Relaxed surfaces of InIr3Ni2Ba4 (P2/m)

Miller indices refer to the conventional cell with roughly a = 7.7 Å, b = 4.5 Å, c = 8.9 Å, beta = 90.5°. A slab's termination, or an adsorbate's site, needn't be the most stable one. Unless it was free, the lattice is the bulk crystal's, which may come from another functional.

A (001) slab (8 Ba, 2 In, 6 Ir and 4 Ni atoms), relaxed in r2SCAN:
20
Lattice="4.4672 0 0 0 7.714 0 0 0 30.6182" pbc="T T F"
Ba 0 2.575 7.943
Ba 2.234 6.268 8.105
Ir 2.234 1.42 9.908
Ni 0 5.047 10.32
In 0 0.028 10.499
Ir 2.234 3.867 10.498
Ni 0 2.697 10.699
Ir 2.234 6.336 11.011
Ba 2.234 1.453 12.941
Ba 0 5.206 13.113
Ba 0 2.675 17.505
Ba 2.234 6.427 17.677
Ir 2.234 1.544 19.607
Ni 0 5.183 19.919
In 0 0.138 20.119
Ir 2.234 4.013 20.12
Ni 0 2.833 20.298
Ir 2.234 6.46 20.71
Ba 2.234 1.612 22.514
Ba 0 5.305 22.675

A (014) slab (20 Ba, 5 In, 15 Ir and 10 Ni atoms), relaxed in r2SCAN with the first 26 atoms held:
50
Lattice="7.714 0 0 0.1664 20.2964 0 0 0 29.7979" pbc="T T F"
In 0.166 16.364 12.304
Ba 5.17 1.231 12.471
Ni 2.847 16.456 12.476
Ir 1.562 14.157 12.918
Ba 6.461 9.291 13.304
Ir 4.023 14.397 13.364
Ba 1.586 19.503 13.424
Ir 6.484 14.637 13.81
Ba 2.711 7.267 14.256
Ni 5.199 12.338 14.251
In 0.166 12.431 14.423
Ni 2.847 12.523 14.595
Ba 5.336 17.595 14.59
Ir 1.562 10.224 15.036
Ba 6.461 5.358 15.422
Ir 4.023 10.464 15.482
Ba 1.586 15.571 15.542
Ir 6.484 10.705 15.928
Ba 2.711 3.334 16.374
Ni 5.199 8.405 16.37
In 0.166 8.498 16.541
Ni 2.847 8.59 16.713
Ba 5.336 13.662 16.709
Ir 1.562 6.291 17.155
Ba 6.461 1.425 17.541
Ir 4.023 6.531 17.601
Ba 2.926 19.552 8.154
Ba 6.559 17.441 9.089
Ba 2.772 15.271 10.001
Ni 5.235 20.096 10.177
In 0.03 0.169 10.254
Ni 2.669 0.015 10.648
Ir 1.553 18.071 10.721
Ba 6.446 13.295 11.212
Ir 4.035 18.302 11.342
Ir 6.525 18.6 11.794
Ni 5.201 16.25 12.143
Ba 2.744 11.269 12.164
Ba 1.627 11.595 17.616
Ir 6.465 6.833 18.135
Ni 5.225 4.54 18.421
In 0.166 4.654 18.724
Ni 2.825 4.707 18.829
Ba 5.311 9.657 18.814
Ir 1.522 2.441 19.257
Ir 4.035 2.765 19.543
Ba 1.612 7.629 19.779
Ir 6.527 2.753 19.946
Ba 5.25 5.443 21.039
Ba 1.594 2.778 21.9

A (212) slab (20 Ba, 5 In, 15 Ir and 10 Ni atoms), relaxed in r2SCAN with the first 23 atoms held:
50
Lattice="11.8038 0 0 -4.9326 11.1933 0 0 0 30.2009" pbc="T T F"
Ba 10.141 3.216 12.259
In 0 0 12.59
Ba -3.27 7.978 12.921
Ir 9.201 0.23 13.195
Ni 1.738 10.571 13.256
Ba 2.618 2.325 13.521
Ir -0.721 10.448 13.845
Ba 0.872 7.379 14.169
Ni -3.18 10.325 14.435
Ir 6.093 9.473 14.495
Ba 6.76 1.726 14.769
In 3.49 9.703 15.1
Ba 5.153 6.488 15.432
Ir 0.887 9.933 15.706
Ni -1.643 9.081 15.766
Ba 11.041 0.835 16.032
Ir 7.701 8.958 16.356
Ba -2.509 5.889 16.68
Ni 5.242 8.835 16.945
Ir 2.712 7.983 17.006
Ba 3.378 0.236 17.28
In 0.109 8.213 17.611
Ba 1.772 4.998 17.942
Ba 7.91 0.258 7.871
Ba -4.344 10.943 8.954
Ir 5.955 1.54 9.68
Ni 8.414 2.148 9.691
In 3.348 1.702 10.014
Ba 0.001 9.683 10.387
Ba 6.023 4.156 10.611
Ni 10.051 0.87 10.775
Ir 0.778 1.698 10.78
Ir 7.543 0.671 11.389
Ba 4.251 8.941 11.559
Ni 5.108 0.714 12.003
Ir -2.306 11.016 11.959
Ni 6.806 7.576 18.216
Ir -2.515 8.378 18.256
Ba 2.707 10.513 18.626
Ir 4.383 7.602 18.81
Ni 1.91 7.505 19.395
Ir -0.671 6.541 19.55
Ba 6.856 9.646 19.919
In 8.548 6.473 20.158
Ba 5.846 3.744 20.282
Ir 5.933 6.443 20.348
Ni 3.465 5.888 20.355
Ir 1.21 5.959 21.034
Ba -0.552 8.696 21.305
Ba 3.702 7.664 22.307

A (104) slab (20 Ba, 5 In, 15 Ir and 10 Ni atoms), relaxed in r2SCAN with the first 27 atoms held:
50
Lattice="4.4672 0 0 0 32.1639 0 0 0 30.7745" pbc="T T F"
Ba 2.234 25.417 12.402
Ba 0 10.565 12.517
Ni 0 2.5 12.913
Ir 2.234 3.68 13.079
Ni 0 4.861 13.244
Ba 0 28.959 13.64
Ba 2.234 14.107 13.756
In 0 7.36 14.233
Ir 2.234 8.844 14.167
Ir 2.234 5.877 14.299
Ba 2.234 0.614 14.71
Ba 0 17.926 14.826
Ni 0 9.86 15.222
Ir 2.234 11.041 15.387
Ni 0 12.221 15.553
Ba 0 4.156 15.949
Ba 2.234 21.468 16.064
In 0 14.721 16.542
Ir 2.234 16.205 16.476
Ir 2.234 13.237 16.607
Ba 2.234 7.974 17.019
Ba 0 25.286 17.134
Ni 0 17.221 17.53
Ir 2.234 18.401 17.696
Ni 0 19.582 17.862
Ba 0 11.516 18.257
Ba 2.234 28.828 18.373
Ba 0 27.86 7.978
Ba 2.234 31.459 9.203
In 0 24.796 9.422
Ir 2.234 26.202 9.691
Ba 0 3.182 10.257
Ni 0 27.294 10.657
Ir 2.234 28.48 10.771
Ni 0 29.67 10.893
Ba 2.234 6.678 11.489
Ir 2.234 1.495 11.82
Ir 2.234 30.659 12.033
In 0 32.153 11.952
Ir 2.234 23.5 18.732
In 0 22.053 18.887
Ir 2.234 20.579 18.96
Ba 2.234 15.401 19.288
Ni 0 24.523 19.847
Ir 2.234 25.707 19.885
Ni 0 26.906 20.019
Ba 0 18.896 20.53
Ir 2.234 27.941 20.962
Ba 2.234 22.951 21.656
Ba 0 26.803 22.723

A (101) slab (24 Ba, 6 In, 18 Ir and 12 Ni atoms), relaxed in r2SCAN:
60
Lattice="4.4672 0 0 0 24.4639 0 0 0 34.0111" pbc="T T F"
In 0 0.263 7.809
Ba 0 15.268 8.044
Ba 0 3.616 8.434
Ir 2.234 13.29 8.783
Ir 2.234 1.228 8.856
Ba 2.234 10.97 10.196
Ni 0 13.579 10.151
Ni 0 1.576 10.266
Ba 2.234 23.429 10.539
Ir 2.234 14.497 10.948
Ir 2.234 2.511 11.016
Ba 2.234 17.864 11.117
Ba 2.234 5.941 11.451
Ni 0 15.44 11.666
Ni 0 3.418 11.801
Ir 2.234 15.664 13.136
Ir 2.234 3.591 13.282
Ba 0 13.236 13.435
Ba 0 1.235 13.624
In 0 16.934 13.859
In 0 4.849 14.075
Ba 0 20.525 14.262
Ba 0 8.479 14.468
Ir 2.234 18.165 14.652
Ir 2.234 6.127 14.843
Ni 0 18.418 16.094
Ni 0 6.358 16.29
Ba 2.234 15.82 16.512
Ba 2.234 3.777 16.697
Ir 2.234 19.272 16.911
Ir 2.234 7.239 17.101
Ba 2.234 22.734 17.315
Ba 2.234 10.692 17.499
Ni 0 20.154 17.721
Ni 0 8.094 17.917
Ir 2.234 20.385 19.168
Ir 2.234 8.346 19.36
Ba 0 18.033 19.543
Ba 0 5.987 19.749
In 0 21.662 19.936
In 0 9.577 20.152
Ba 0 0.812 20.388
Ba 0 13.276 20.577
Ir 2.234 22.921 20.729
Ir 2.234 10.848 20.875
Ni 0 23.094 22.21
Ni 0 11.071 22.345
Ba 2.234 20.571 22.56
Ba 2.234 8.648 22.894
Ir 2.234 24 22.995
Ir 2.234 12.015 23.063
Ba 2.234 3.083 23.472
Ni 0 0.472 23.745
Ba 2.234 15.542 23.815
Ni 0 12.933 23.86
Ir 2.234 0.819 25.155
Ir 2.234 13.221 25.228
Ba 0 22.896 25.577
Ba 0 11.244 25.968
In 0 1.784 26.202
